Trigonal ZnIn4P4O from first principles

ZnIn4P4O was derived from ZnIn4P4S (R3m; itself a constructed crystal) by replacing S by O.

How was it computed?
The geometry is from r2SCAN (VASP, 520 eV cutoff) under symmetry constraints. Single-point runs followed with the hybrid HSE06 (VASP). Values from PBEsol (VASP) and the machine-learned potential SevenNet-0 follow a separate relaxation.

Computing times, on virtual CPUs of a shared Intel Xeon server
Method | k-points | One run
r2SCAN (VASP) | 7×7×7 | 2.8 min on 16 CPUs
PBEsol (VASP) | 7×7×7 | 3.3 min on 2 CPUs
HSE06 (VASP) | 4×4×4 | 22 min on 16 CPUs
SevenNet-0 | n/a | under 1 s on 1 CPU
One run is the wall time to compute the 10-atom cell from scratch, at fixed geometry with those k-points, plus any analysis of its bands, orbitals and charges, which differs between methods.

A machine-learned potential finds that this structure, once disturbed, distorts and gains at least 72 meV per atom. The formation energy's elemental references include orthorhombic P.

Where are the atoms?
data_ZnIn4P4O
_symmetry_space_group_name_H-M 'R3m'
_symmetry_Int_Tables_number 160
_cell_length_a 4.077
_cell_length_b 4.077
_cell_length_c 48.453
_cell_angle_alpha 90
_cell_angle_beta 90
_cell_angle_gamma 120
loop_
_atom_site_label
_atom_site_fract_x
_atom_site_fract_y
_atom_site_fract_z
P1 0 0 0.0421
P2 0 0 0.2554
P3 0 0 0.4462
P4 0 0 0.8508
O1 0 0 0.6501
Zn1 0 0 0.995
In1 0 0 0.2026
In2 0 0 0.3934
In3 0 0 0.6069
In4 0 0 0.798

What does the calculation predict?
Property | r2SCAN | HSE06 | PBEsol | SevenNet-0
Band gap (eV) | 0.21 | 0.61 | 0.00 | n/a
Formation energy (eV/atom) | −0.445 | n/a | −0.292 | −0.303
Volume per atom (Å³) | 23.25 | n/a | 22.96 | 23.80

The r2SCAN gap is so narrow that the bands may be crossed or inverted.

What is known of its stability?
At 0 K, SevenNet-0 finds it unstable, with imaginary vibration at the zone centre (down to 105i cm⁻¹).